Relaxed crystal structures

NbV3O4 (P2), relaxed in r2SCAN+U:
{"group": "P2", "cell": {"a": 5.202, "b": 2.871, "c": 5.497, "beta": 90.01}, "sites": [["Nb", "1a", 0, 0, 0], ["V", "1b", 0, 0.0052, 0.5], ["V", "1c", 0.5, 0.5695, 0], ["V", "1d", 0.5, 0.5552, 0.5], ["O", "2e", 0.1805, 0.5051, 0.2667], ["O", "2e", 0.3338, 0.0557, 0.7432]]}
